Relaxed structures from a DFT study of these cases:
- tetrakis(dimethylamido)molybdenum adsorbed on a full inhibitor layer of bis(dimethylamino)dimethylsilane (bound by SiMe2(NMe2)2 + H* → SiC4H12N* + C2H7N; 1.8 per nm²) on amorphous Al2O3 with 7.2 OH per nm²
- the reaction O-H* + Mo(NMe2)4 → O-Mo(NMe2)3* + HNMe2 (Mo(NMe2)4 = tetrakis(dimethylamido)molybdenum) at a full inhibitor layer of bis(dimethylamino)dimethylsilane (bound by SiMe2(NMe2)2 + H* → SiC4H12N* + C2H7N; 1.8 per nm²) on amorphous Al2O3 with 7.2 OH per nm²
- the reaction O-[C4H12NSi]* + Mo(NMe2)4 → O-Mo(NMe2)3* + [C4H12NSi]NMe2 (Mo(NMe2)4 = tetrakis(dimethylamido)molybdenum) at a full inhibitor layer of bis(dimethylamino)dimethylsilane (bound by SiMe2(NMe2)2 + H* → SiC4H12N* + C2H7N; 1.8 per nm²) on amorphous Al2O3 with 7.2 OH per nm²
- tetrakis(dimethylamido)molybdenum adsorbed on a full inhibitor layer of bis(dimethylamino)dimethylsilane (bound by SiMe2(NMe2)2 + H* → SiC4H12N* + C2H7N; 1.8 per nm²), less one molecule per cell, on amorphous Al2O3 with 7.2 OH per nm²
- the reaction O-H* + Mo(NMe2)4 → O-Mo(NMe2)3* + HNMe2 (Mo(NMe2)4 = tetrakis(dimethylamido)molybdenum) at a full inhibitor layer of bis(dimethylamino)dimethylsilane (bound by SiMe2(NMe2)2 + H* → SiC4H12N* + C2H7N; 1.8 per nm²), less one molecule per cell, on amorphous Al2O3 with 7.2 OH per nm²
- the reaction O-[C4H12NSi]* + Mo(NMe2)4 → O-Mo(NMe2)3* + [C4H12NSi]NMe2 (Mo(NMe2)4 = tetrakis(dimethylamido)molybdenum) at a full inhibitor layer of bis(dimethylamino)dimethylsilane (bound by SiMe2(NMe2)2 + H* → SiC4H12N* + C2H7N; 1.8 per nm²), less one molecule per cell, on amorphous Al2O3 with 7.2 OH per nm²

They can include metastable forms and reference structures, such as a clean host or a free molecule. Learned potentials proposed many of the starting structures, and made any amorphous part.

A slab (Al36C16H60MoN6O61Si2), relaxed in r2SCAN+rVV10 with the first 52 atoms held:
182
Lattice="10.3634 0 0 -0.0736 10.699 0 0 0 32.5" pbc="T T F"
H 0.559 4.656 6
H 9.607 0.713 6.199
H 5.632 10.403 6.731
O 0.467 5.129 6.829
O 9.748 10.666 6.761
H 9.216 6.821 7.071
O 5.081 10.394 7.52
H 5.85 3.325 7.611
H 1.074 0.032 7.696
O 8.667 6.339 7.703
O 9.895 2.857 7.856
O 7.309 9.059 7.923
O 7.394 1.112 8.008
O 5.21 2.731 8.013
O 2.407 3.369 8.13
Al 9.449 4.684 8.081
Al 1.776 5.05 8.104
O 2.843 6.349 8.106
Al 8.641 10.293 8.097
O 1.708 0.529 8.281
Al 1.059 2.227 8.485
Al 5.694 1.061 8.626
O 7.882 4.029 8.639
O 9.609 8.793 8.656
Al 8.473 2.212 8.85
Al 5.698 9.097 8.78
Al 8.071 7.672 8.858
O 3.776 9.044 9.201
Al 3.864 3.176 9.336
O 0.419 4.942 9.326
O 9.387 0.712 9.424
Al 3.141 7.388 9.432
O 4.031 1.361 9.509
O 6.329 7.542 9.528
Al 2.936 10.63 9.5
O 5.972 10.427 9.972
Al 6.879 4.149 10.114
O 0.801 2.328 10.245
O 5.134 4.168 10.174
Al 10.305 8.272 10.16
O 1.593 7.613 10.329
O 9.011 7.104 10.36
O 7.605 2.534 10.503
O 2.728 4.054 10.619
Al 0.226 0.58 10.739
O 4.096 6.629 10.674
Al 0.954 4.024 10.781
O 1.936 10.629 10.955
O 7.274 5.504 11.122
Al 5.875 6.843 11.183
O 9.971 9.604 11.252
Al 4.009 4.947 11.604
Al 5.88 10.118 11.642
Al 8.892 5.934 11.702
O 10.054 4.546 11.95
Al 8.01 1.812 12.088
Al 1.991 7.263 12.084
O 9.739 1.326 12.211
O 6.366 8.453 12.206
O 4.384 10.532 12.508
O 6.882 0.547 12.581
O 2.475 5.643 12.567
O 5.236 5.97 12.617
O 0.271 7.416 12.66
Al 2.548 10.395 12.689
O 4.51 3.565 12.761
Al 10.098 9.118 12.894
O 2.723 8.536 13.069
O 7.627 3.117 13.177
O 2.311 1.422 13.331
O 8.613 5.918 13.512
O 0.871 10.229 13.535
Al 0.391 1.207 13.711
Al 3.494 2.588 13.826
Al 6.009 3.34 13.772
Al 9.676 4.359 13.807
Al 7.067 8.522 13.89
O 8.816 8.598 13.942
Al 5.357 0.234 14.043
O 0.315 2.919 14.32
Al 2.272 5.35 14.314
Al 5.132 6.153 14.319
O 5.074 1.913 14.491
O 0.551 5.512 14.535
Al 9.958 7.04 14.456
H 1.25 3.247 14.646
O 2.642 3.738 14.811
O 6.491 7.153 14.813
O 6.635 10.016 14.815
O 9.395 0.938 14.934
O 6.046 4.721 14.9
O 3.492 6.571 14.857
Al 2.835 8.328 14.942
O 3.907 9.955 14.92
Al 7.641 5.62 15.094
O 0.965 8.063 15.194
O 8.654 4.124 15.336
Al 8.054 10.676 15.703
Al 9.153 2.509 15.887
O 8.854 6.731 15.944
H 3.932 10.051 15.886
H 0.751 8.371 16.1
H 8.549 7.585 16.323
O 7.649 1.544 16.529
O 3.056 8.49 16.708
H 4.617 1.345 16.849
O 8.516 9.389 16.768
H 1.04 5.897 17.066
H 9.401 9.38 17.155
O 10.182 2.552 17.272
H 0.463 3.259 17.345
H 4.554 3.604 17.408
H 2.729 5.457 17.385
H 5.367 5.162 17.475
C 5.134 0.993 17.744
H 5.215 10.61 17.663
C 1.873 6.025 17.763
Si 6.773 1.856 17.938
H 1.794 10.561 17.92
C 5.25 4.202 17.996
Si 2.346 7.819 17.991
N 6.529 3.538 18.142
H 7.694 5.3 18.158
N 0.825 8.709 18.219
H 0.203 0.005 18.481
H 4.479 1.167 18.601
C 1.048 10.117 18.582
H 1.583 5.577 18.716
H 8.494 3.873 18.813
C 7.534 4.388 18.754
H 9.981 7.084 18.808
H 4.787 4.417 18.972
C 10.239 8.088 19.147
H 7.871 0.071 19.217
H 2.259 3.157 19.219
H 9.315 8.672 19.193
C 7.806 1.158 19.316
H 8.822 1.555 19.262
H 4.287 7.279 19.404
C 3.465 7.997 19.471
H 3.906 8.995 19.507
H 1.396 10.224 19.623
H 0.604 3.532 19.726
H 7.239 4.706 19.765
H 1.235 1.896 19.938
C 1.5 2.952 19.991
H 0.273 8.024 20.173
H 7.394 1.388 20.301
H 2.948 7.817 20.419
H 5.095 0.581 20.682
H 3.129 4.955 20.677
H 1.491 5.354 21.214
H 3.533 10.462 21.204
N 1.963 3.296 21.323
C 2.351 4.694 21.41
H 9.738 10.64 21.428
C 4.52 0.242 21.556
H 9.921 1.667 21.812
H 5.876 2.535 21.97
H 5.057 10.178 22.062
C 10.107 0.665 22.202
H 1.133 9.109 22.342
H 2.727 4.92 22.409
N 1.15 0.512 22.543
N 4.194 1.332 22.457
Mo 2.387 1.999 22.698
C 5.378 2.08 22.841
H 9.45 0.501 23.07
C 1.345 9.89 23.088
H 6.116 1.427 23.332
H 2.395 9.807 23.375
H 5.112 2.876 23.539
H 0.668 4.127 23.851
H 0.724 9.673 23.97
N 2.214 2.838 24.439
C 1.169 3.795 24.762
H 1.589 4.681 25.261
H 3.614 1.588 25.371
H 0.413 3.369 25.438
C 2.856 2.327 25.638
H 3.35 3.136 26.194
H 2.137 1.855 26.323

A slab (Al36C16H60MoN6O61Si2), relaxed in r2SCAN+rVV10 with the first 52 atoms held:
182
Lattice="10.3634 0 0 -0.0736 10.699 0 0 0 32.5" pbc="T T F"
H 0.559 4.656 6
H 9.607 0.713 6.199
H 5.632 10.403 6.731
O 0.467 5.129 6.829
O 9.748 10.666 6.761
H 9.216 6.821 7.071
O 5.081 10.394 7.52
H 5.85 3.325 7.611
H 1.074 0.032 7.696
O 8.667 6.339 7.703
O 9.895 2.857 7.856
O 7.309 9.059 7.923
O 7.394 1.112 8.008
O 5.21 2.731 8.013
O 2.407 3.369 8.13
Al 9.449 4.684 8.081
Al 1.776 5.05 8.104
O 2.843 6.349 8.106
Al 8.641 10.293 8.097
O 1.708 0.529 8.281
Al 1.059 2.227 8.485
Al 5.694 1.061 8.626
O 7.882 4.029 8.639
O 9.609 8.793 8.656
Al 8.473 2.212 8.85
Al 5.698 9.097 8.78
Al 8.071 7.672 8.858
O 3.776 9.044 9.201
Al 3.864 3.176 9.336
O 0.419 4.942 9.326
O 9.387 0.712 9.424
Al 3.141 7.388 9.432
O 4.031 1.361 9.509
O 6.329 7.542 9.528
Al 2.936 10.63 9.5
O 5.972 10.427 9.972
Al 6.879 4.149 10.114
O 0.801 2.328 10.245
O 5.134 4.168 10.174
Al 10.305 8.272 10.16
O 1.593 7.613 10.329
O 9.011 7.104 10.36
O 7.605 2.534 10.503
O 2.728 4.054 10.619
Al 0.226 0.58 10.739
O 4.096 6.629 10.674
Al 0.954 4.024 10.781
O 1.936 10.629 10.955
O 7.274 5.504 11.122
Al 5.875 6.843 11.183
O 9.971 9.604 11.252
Al 4.009 4.947 11.604
Al 5.879 10.118 11.642
Al 8.892 5.934 11.702
O 10.055 4.546 11.951
Al 8.01 1.812 12.088
Al 1.992 7.263 12.083
O 9.739 1.325 12.214
O 6.366 8.454 12.206
O 4.383 10.536 12.507
O 6.881 0.549 12.579
O 2.473 5.641 12.566
O 5.236 5.969 12.615
O 0.274 7.417 12.661
Al 2.548 10.395 12.689
O 4.51 3.565 12.766
Al 10.099 9.118 12.894
O 2.726 8.535 13.067
O 7.625 3.115 13.179
O 2.311 1.421 13.336
O 8.616 5.92 13.511
O 0.871 10.228 13.536
Al 0.392 1.208 13.714
Al 3.495 2.587 13.832
Al 6.009 3.339 13.776
Al 9.677 4.361 13.808
Al 7.069 8.527 13.891
O 8.818 8.6 13.94
Al 5.355 0.236 14.043
O 0.314 2.92 14.322
Al 2.272 5.347 14.312
Al 5.135 6.153 14.317
O 5.073 1.913 14.5
O 0.552 5.513 14.539
Al 9.964 7.042 14.457
H 1.25 3.248 14.648
O 2.637 3.735 14.814
O 6.492 7.156 14.811
O 6.635 10.022 14.812
O 6.05 4.725 14.897
O 3.494 6.564 14.854
Al 2.841 8.32 14.938
O 3.913 9.949 14.919
O 9.404 0.94 14.95
Al 7.643 5.625 15.093
O 0.974 8.062 15.197
O 8.651 4.127 15.333
Al 8.049 10.683 15.704
Al 9.156 2.518 15.89
O 8.857 6.737 15.94
H 3.959 10.02 15.887
H 0.753 8.364 16.107
H 8.541 7.589 16.315
O 7.652 1.551 16.536
O 3.092 8.468 16.7
O 8.494 9.386 16.761
H 4.571 1.156 16.978
H 9.398 9.342 17.104
H 5.066 4.951 17.248
H 0.965 5.971 17.248
O 10.173 2.606 17.283
H 1.679 10.627 17.334
H 0.414 3.346 17.358
H 4.355 3.351 17.403
H 2.649 5.504 17.551
H 5.387 10.467 17.648
C 5.205 0.822 17.802
H 7.364 5.341 17.836
Si 6.752 1.848 17.933
C 5.023 4.061 17.889
C 1.82 6.118 17.916
Si 2.334 7.914 18.006
H 0.201 0.163 18.139
N 6.348 3.504 18.076
N 0.823 8.851 18.092
C 1.065 10.299 18.176
C 7.309 4.488 18.532
H 8.312 4.062 18.596
H 4.616 0.882 18.722
H 4.571 4.363 18.844
H 1.547 5.743 18.907
H 10.032 7.364 19.039
H 1.578 10.581 19.105
C 10.289 8.416 19.169
H 9.359 8.991 19.151
H 8.012 0.224 19.27
C 7.823 1.298 19.348
H 8.79 1.805 19.324
H 4.315 7.607 19.421
H 2.651 2.205 19.453
H 7.039 4.903 19.514
C 3.399 8.201 19.509
H 0.891 2.139 19.608
H 3.698 9.248 19.594
H 1.736 3.675 19.845
C 1.796 2.599 20.024
H 0.373 8.549 20.166
H 7.344 1.493 20.31
H 2.907 7.908 20.44
H 9.983 5.845 20.868
H 5.334 4.358 21.047
H 2.957 0.499 21.192
H 4.014 5.542 21.192
H 10.008 4.127 21.311
H 1.207 0.352 21.428
N 1.923 2.34 21.449
C 2.096 0.926 21.731
C 10.161 5.139 21.692
C 4.762 4.978 21.754
H 1.226 7.38 21.989
N 1.149 5.28 22.212
H 5.466 5.697 22.2
H 9.397 5.34 22.459
Mo 2.224 3.747 22.74
H 2.25 0.773 22.8
H 5.661 2.708 22.812
N 4.12 4.171 22.776
C 1.371 6.609 22.759
H 2.393 6.694 23.134
C 5.089 3.359 23.491
H 0.676 6.842 23.58
H 0.088 1.962 23.767
H 5.816 3.993 24.02
H 4.587 2.731 24.229
N 1.645 3.163 24.496
C 0.451 2.365 24.715
H 10.005 2.952 25.175
H 0.661 1.519 25.385
H 3.004 4.371 25.539
C 2.134 3.742 25.736
H 1.368 4.353 26.235
H 2.435 2.956 26.444

A slab (Al36C16H60MoN6O61Si2), relaxed in r2SCAN+rVV10 with the first 52 atoms held:
182
Lattice="10.3634 0 0 -0.0736 10.699 0 0 0 32.5" pbc="T T F"
H 0.559 4.656 6
H 9.607 0.713 6.199
H 5.632 10.403 6.731
O 0.467 5.129 6.829
O 9.748 10.666 6.761
H 9.216 6.821 7.071
O 5.081 10.394 7.52
H 5.85 3.325 7.611
H 1.074 0.032 7.696
O 8.667 6.339 7.703
O 9.895 2.857 7.856
O 7.309 9.059 7.923
O 7.394 1.112 8.008
O 5.21 2.731 8.013
O 2.407 3.369 8.13
Al 9.449 4.684 8.081
Al 1.776 5.05 8.104
O 2.843 6.349 8.106
Al 8.641 10.293 8.097
O 1.708 0.529 8.281
Al 1.059 2.227 8.485
Al 5.694 1.061 8.626
O 7.882 4.029 8.639
O 9.609 8.793 8.656
Al 8.473 2.212 8.85
Al 5.698 9.097 8.78
Al 8.071 7.672 8.858
O 3.776 9.044 9.201
Al 3.864 3.176 9.336
O 0.419 4.942 9.326
O 9.387 0.712 9.424
Al 3.141 7.388 9.432
O 4.031 1.361 9.509
O 6.329 7.542 9.528
Al 2.936 10.63 9.5
O 5.972 10.427 9.972
Al 6.879 4.149 10.114
O 0.801 2.328 10.245
O 5.134 4.168 10.174
Al 10.305 8.272 10.16
O 1.593 7.613 10.329
O 9.011 7.104 10.36
O 7.605 2.534 10.503
O 2.728 4.054 10.619
Al 0.226 0.58 10.739
O 4.096 6.629 10.674
Al 0.954 4.024 10.781
O 1.936 10.629 10.955
O 7.274 5.504 11.122
Al 5.875 6.843 11.183
O 9.971 9.604 11.252
Al 4.009 4.947 11.604
Al 5.881 10.118 11.641
Al 8.892 5.934 11.702
O 10.054 4.546 11.951
Al 8.01 1.813 12.088
Al 1.991 7.263 12.083
O 9.739 1.327 12.21
O 6.367 8.453 12.203
O 4.385 10.534 12.504
O 6.882 0.548 12.581
O 2.476 5.643 12.569
O 5.236 5.971 12.618
O 0.271 7.414 12.659
Al 2.55 10.396 12.688
O 4.511 3.566 12.764
Al 10.1 9.117 12.894
O 2.722 8.536 13.067
O 7.625 3.117 13.179
O 2.313 1.423 13.332
O 8.613 5.918 13.513
O 0.872 10.23 13.534
Al 0.393 1.21 13.71
Al 3.495 2.589 13.83
Al 6.008 3.341 13.777
Al 9.676 4.359 13.809
Al 7.068 8.521 13.887
O 8.817 8.599 13.94
Al 5.359 0.235 14.039
O 0.317 2.921 14.318
Al 2.272 5.352 14.316
Al 5.131 6.155 14.32
O 5.074 1.913 14.494
O 0.55 5.513 14.537
Al 9.958 7.04 14.455
H 1.249 3.249 14.645
O 2.642 3.739 14.813
O 6.491 7.153 14.812
O 6.637 10.014 14.81
O 9.4 0.939 14.935
O 6.044 4.723 14.905
O 3.491 6.575 14.861
Al 2.834 8.332 14.94
O 3.912 9.952 14.911
Al 7.641 5.621 15.095
O 0.964 8.066 15.19
O 8.65 4.123 15.338
Al 8.06 10.67 15.693
Al 9.147 2.507 15.89
O 8.854 6.731 15.943
H 3.939 10.046 15.878
H 0.746 8.387 16.089
H 8.548 7.586 16.321
O 7.65 1.533 16.526
O 3.048 8.511 16.705
O 8.519 9.385 16.761
H 4.614 1.158 16.87
H 1.028 5.945 17.104
H 9.408 9.37 17.142
O 10.174 2.564 17.275
H 0.446 3.279 17.346
H 5.119 4.934 17.403
H 2.711 5.503 17.442
H 4.377 3.341 17.487
H 5.361 10.427 17.543
C 5.189 0.781 17.718
C 1.857 6.08 17.806
H 1.761 10.619 17.837
Si 6.75 1.771 17.934
C 5.062 4.015 18.001
Si 2.331 7.876 18.001
H 7.438 5.248 18.064
N 6.375 3.424 18.157
N 0.809 8.771 18.202
H 0.18 0.07 18.422
C 1.03 10.19 18.525
H 4.55 0.824 18.602
C 7.345 4.355 18.701
H 8.334 3.898 18.761
H 1.556 5.649 18.763
H 9.968 7.158 18.83
H 4.621 4.282 18.975
H 7.955 0.06 19.213
C 10.231 8.167 19.151
H 9.309 8.754 19.197
C 7.827 1.142 19.31
H 8.82 1.595 19.251
H 2.009 3.399 19.401
H 4.318 7.459 19.396
C 3.432 8.094 19.491
H 3.778 9.126 19.581
H 1.395 10.33 19.555
H 7.055 4.703 19.704
H 0.293 3.641 19.769
H 1.025 2.05 20.004
C 1.204 3.122 20.1
H 0.275 8.117 20.173
H 7.403 1.351 20.294
H 2.93 7.82 20.423
H 4.976 1.777 20.63
H 3.792 0.492 20.979
H 2.582 5.251 21.003
H 0.857 5.467 21.345
H 9.842 10.441 21.287
C 4.569 1.123 21.417
N 1.524 3.466 21.475
C 1.752 4.893 21.631
H 5.389 0.47 21.751
H 9.759 1.419 21.829
C 10.115 0.43 22.122
H 1.473 9.131 22.066
H 5.42 3.481 22.294
N 1.172 0.477 22.43
N 4.024 1.893 22.519
H 1.985 5.125 22.673
Mo 2.114 2.144 22.76
C 1.593 9.88 22.863
H 9.517 0.085 22.979
C 5.017 2.804 23.063
H 2.655 9.946 23.105
H 5.868 2.248 23.483
H 1.055 9.502 23.745
H 4.579 3.407 23.86
H 0.024 3.824 24.017
N 1.745 2.762 24.561
C 0.531 3.475 24.919
H 3.316 1.687 25.438
H 10.196 2.847 25.49
H 0.761 4.353 25.541
C 2.428 2.246 25.736
H 1.784 1.583 26.332
H 2.747 3.066 26.394

A slab (Al36C8H36N2O61Si2), relaxed in r2SCAN+rVV10 with the first 52 atoms held:
145
Lattice="10.3634 0 0 -0.0736 10.699 0 0 0 27.5" pbc="T T F"
H 0.559 4.656 6
H 9.607 0.713 6.199
H 5.632 10.403 6.731
O 0.467 5.129 6.829
O 9.748 10.666 6.761
H 9.216 6.821 7.071
O 5.081 10.394 7.52
H 5.85 3.325 7.611
H 1.074 0.032 7.696
O 8.667 6.339 7.703
O 9.895 2.857 7.856
O 7.309 9.059 7.923
O 7.394 1.112 8.008
O 5.21 2.731 8.013
O 2.407 3.369 8.13
Al 9.449 4.684 8.081
Al 1.776 5.05 8.104
O 2.843 6.349 8.106
Al 8.641 10.293 8.097
O 1.708 0.529 8.281
Al 1.059 2.227 8.485
Al 5.694 1.061 8.626
O 7.882 4.029 8.639
O 9.609 8.793 8.656
Al 8.473 2.212 8.85
Al 5.698 9.097 8.78
Al 8.071 7.672 8.858
O 3.776 9.044 9.201
Al 3.864 3.176 9.336
O 0.419 4.942 9.326
O 9.387 0.712 9.424
Al 3.141 7.388 9.432
O 4.031 1.361 9.509
O 6.329 7.542 9.528
Al 2.936 10.63 9.5
O 5.972 10.427 9.972
Al 6.879 4.149 10.114
O 0.801 2.328 10.245
O 5.134 4.168 10.174
Al 10.305 8.272 10.16
O 1.593 7.613 10.329
O 9.011 7.104 10.36
O 7.605 2.534 10.503
O 2.728 4.054 10.619
Al 0.226 0.58 10.739
O 4.096 6.629 10.674
Al 0.954 4.024 10.781
O 1.936 10.629 10.955
O 7.274 5.504 11.122
Al 5.875 6.843 11.183
O 9.971 9.604 11.252
Al 4.009 4.947 11.604
Al 5.883 10.12 11.642
Al 8.893 5.935 11.702
O 10.053 4.545 11.951
Al 8.013 1.815 12.087
Al 1.988 7.262 12.083
O 9.742 1.329 12.21
O 6.368 8.452 12.201
O 4.386 10.532 12.507
O 6.884 0.552 12.577
O 2.478 5.646 12.573
O 5.235 5.972 12.618
O 0.262 7.41 12.65
Al 2.551 10.394 12.687
O 4.514 3.565 12.766
Al 10.099 9.116 12.896
O 2.722 8.534 13.066
O 7.63 3.119 13.178
O 2.316 1.421 13.334
O 8.609 5.917 13.514
O 0.874 10.229 13.531
Al 0.397 1.208 13.708
Al 3.497 2.589 13.834
Al 6.012 3.337 13.778
Al 9.671 4.352 13.807
Al 7.066 8.517 13.882
Al 5.353 0.231 14.045
O 8.816 8.604 13.951
O 0.316 2.918 14.325
Al 2.27 5.355 14.32
Al 5.133 6.154 14.319
Al 9.948 7.029 14.447
O 5.075 1.91 14.499
O 0.547 5.508 14.532
H 1.251 3.25 14.648
O 2.64 3.741 14.812
O 6.491 7.154 14.815
O 6.638 10.012 14.799
O 9.402 0.935 14.928
O 6.046 4.723 14.903
O 3.495 6.578 14.87
Al 2.833 8.332 14.943
O 3.913 9.946 14.918
Al 7.642 5.618 15.103
O 0.96 8.054 15.151
O 8.651 4.118 15.338
Al 8.055 10.673 15.682
Al 9.166 2.506 15.89
O 8.86 6.731 15.943
H 3.91 10.049 15.885
H 0.77 8.422 16.022
H 8.568 7.581 16.337
O 7.666 1.53 16.528
O 2.938 8.556 16.708
O 8.488 9.388 16.772
H 4.595 1.061 16.984
H 4.949 4.701 17.201
O 10.184 2.561 17.279
H 2.666 5.429 17.269
H 0.466 3.265 17.358
H 1.067 6.156 17.382
H 9.036 9.591 17.533
H 5.483 10.359 17.508
H 4.277 3.134 17.631
C 5.258 0.682 17.765
H 7.298 5.227 17.8
Si 6.767 1.754 17.938
C 2.039 6.085 17.88
C 4.969 3.908 17.959
H 5.202 6.979 18.026
N 6.308 3.386 18.128
Si 2.876 7.749 18.117
C 7.257 4.401 18.531
H 0.121 8.008 18.478
H 8.266 3.992 18.609
H 0.357 9.781 18.558
H 4.687 0.633 18.694
H 1.885 5.594 18.844
C 4.609 7.516 18.771
H 4.59 4.335 18.897
H 5.115 8.467 18.951
C 0.544 8.82 19.075
H 8.867 1.64 19.231
H 7.993 0.107 19.293
C 7.874 1.195 19.324
N 1.954 8.606 19.31
H 6.981 4.853 19.494
H 2.418 10.655 19.65
H 4.633 6.939 19.698
H -0.012 8.855 20.021
C 2.518 9.664 20.121
H 7.458 1.454 20.3
H 3.576 9.482 20.312
H 2.009 9.713 21.091

A slab (Al36C16H60MoN6O61Si2), relaxed in r2SCAN+rVV10 with the first 52 atoms held:
182
Lattice="10.3634 0 0 -0.0736 10.699 0 0 0 32.5" pbc="T T F"
H 0.559 4.656 6
H 9.607 0.713 6.199
H 5.632 10.403 6.731
O 0.467 5.129 6.829
O 9.748 10.666 6.761
H 9.216 6.821 7.071
O 5.081 10.394 7.52
H 5.85 3.325 7.611
H 1.074 0.032 7.696
O 8.667 6.339 7.703
O 9.895 2.857 7.856
O 7.309 9.059 7.923
O 7.394 1.112 8.008
O 5.21 2.731 8.013
O 2.407 3.369 8.13
Al 9.449 4.684 8.081
Al 1.776 5.05 8.104
O 2.843 6.349 8.106
Al 8.641 10.293 8.097
O 1.708 0.529 8.281
Al 1.059 2.227 8.485
Al 5.694 1.061 8.626
O 7.882 4.029 8.639
O 9.609 8.793 8.656
Al 8.473 2.212 8.85
Al 5.698 9.097 8.78
Al 8.071 7.672 8.858
O 3.776 9.044 9.201
Al 3.864 3.176 9.336
O 0.419 4.942 9.326
O 9.387 0.712 9.424
Al 3.141 7.388 9.432
O 4.031 1.361 9.509
O 6.329 7.542 9.528
Al 2.936 10.63 9.5
O 5.972 10.427 9.972
Al 6.879 4.149 10.114
O 0.801 2.328 10.245
O 5.134 4.168 10.174
Al 10.305 8.272 10.16
O 1.593 7.613 10.329
O 9.011 7.104 10.36
O 7.605 2.534 10.503
O 2.728 4.054 10.619
Al 0.226 0.58 10.739
O 4.096 6.629 10.674
Al 0.954 4.024 10.781
O 1.936 10.629 10.955
O 7.274 5.504 11.122
Al 5.875 6.843 11.183
O 9.971 9.604 11.252
Al 4.009 4.947 11.604
Al 5.885 10.12 11.635
Al 8.893 5.919 11.699
O 10.057 4.548 11.948
Al 8.015 1.82 12.088
Al 1.997 7.271 12.087
O 9.732 1.309 12.235
O 6.377 8.451 12.182
O 4.387 10.532 12.484
O 6.88 0.559 12.573
O 2.48 5.651 12.572
O 5.242 5.962 12.605
O 4.53 3.558 12.744
O 0.283 7.435 12.684
Al 2.548 10.403 12.701
Al 10.104 9.137 12.896
O 2.716 8.55 13.069
O 7.644 3.127 13.179
O 2.335 1.414 13.349
O 8.634 5.91 13.516
O 0.85 10.251 13.574
Al 0.376 1.236 13.755
Al 3.514 2.592 13.821
Al 6.02 3.343 13.76
Al 9.687 4.335 13.83
Al 7.081 8.517 13.854
Al 5.356 0.24 14.013
O 8.827 8.637 13.959
O 0.389 2.951 14.247
Al 2.286 5.363 14.324
Al 5.15 6.149 14.301
O 5.093 1.915 14.484
Al 9.989 7.039 14.454
H 1.3 3.271 14.589
O 0.561 5.508 14.554
O 2.709 3.764 14.812
O 3.525 6.587 14.839
O 6.513 7.151 14.769
O 6.628 9.998 14.766
O 6.067 4.725 14.891
O 3.89 9.966 14.877
Al 2.883 8.334 14.953
O 9.384 1.053 15.063
Al 7.658 5.636 15.085
O 1.031 8.035 15.216
O 8.644 4.112 15.369
Al 8.034 10.661 15.658
H 3.92 10.077 15.843
O 8.869 6.757 15.918
Al 8.924 2.538 16.134
H 1.218 0.082 16.207
H 0.921 8.161 16.167
H 8.569 7.608 16.305
O 7.481 1.425 16.552
H 1.553 1.768 16.724
O 3.128 8.497 16.732
O 8.453 9.36 16.736
H 4.475 0.926 16.767
C 1.536 0.723 17.041
H 3.095 5.288 17.036
H 5.211 4.486 17.127
H 5.699 6.514 17.06
H 5.332 10.141 17.117
H 4.295 2.99 17.182
H 2.542 0.412 17.31
H 1.635 6.195 17.344
C 5.073 0.404 17.514
H 8.943 9.513 17.544
H 6.046 8.125 17.64
O 9.616 2.717 17.697
H 10.146 5.252 17.672
C 4.905 3.667 17.78
C 2.613 5.947 17.759
H 10.091 0.796 17.931
C 5.462 7.225 17.851
Si 3.607 7.513 17.945
H 0.564 9.155 17.901
Si 6.537 1.432 17.956
N 0.676 0.568 18.214
H 4.449 0.204 18.383
N 6.051 3.003 18.362
H 8.736 5.939 18.465
H 4.267 4.08 18.567
C 9.801 5.702 18.6
H 2.446 5.358 18.662
C 0.676 9.899 18.707
H 7.05 4.8 18.789
H 10.314 6.665 18.75
H 5.823 6.796 18.79
H 2.909 1.615 18.919
H 1.659 9.715 19.14
H 7.485 10.219 19.075
C 7.425 0.574 19.338
C 6.767 3.859 19.276
Mo 0.204 2.985 19.373
N 3.352 8.134 19.548
H 10.272 9.721 19.461
H 8.39 1.008 19.605
H 7.685 3.384 19.615
H 5.18 9.174 19.598
N 9.962 4.798 19.721
C 3.015 2.121 19.874
H 1.581 7.071 19.927
H 4.053 2.47 19.952
N 2.086 3.227 19.967
H 6.146 4.114 20.149
H 6.792 0.601 20.23
C 4.345 8.919 20.248
C 2.327 7.665 20.453
H 3.921 9.86 20.635
H 2.868 1.381 20.678
H 0.915 0.52 20.831
C 9.421 5.417 20.919
H 8.325 5.521 20.88
H 1.807 8.501 20.945
N 9.849 2.067 20.95
H 9.83 6.432 21.028
H 4.75 8.372 21.113
C 2.347 3.995 21.171
H 3.394 4.337 21.183
H 1.701 4.869 21.215
H 2.752 7.039 21.251
C 0.071 0.826 21.444
H 9.696 0.007 21.467
H 8.246 3.312 21.553
H 9.688 4.851 21.808
C 8.817 2.46 21.901
H 8.115 1.629 22.062
H 2.187 3.404 22.088
H 0.432 0.955 22.474
H 9.245 2.705 22.885
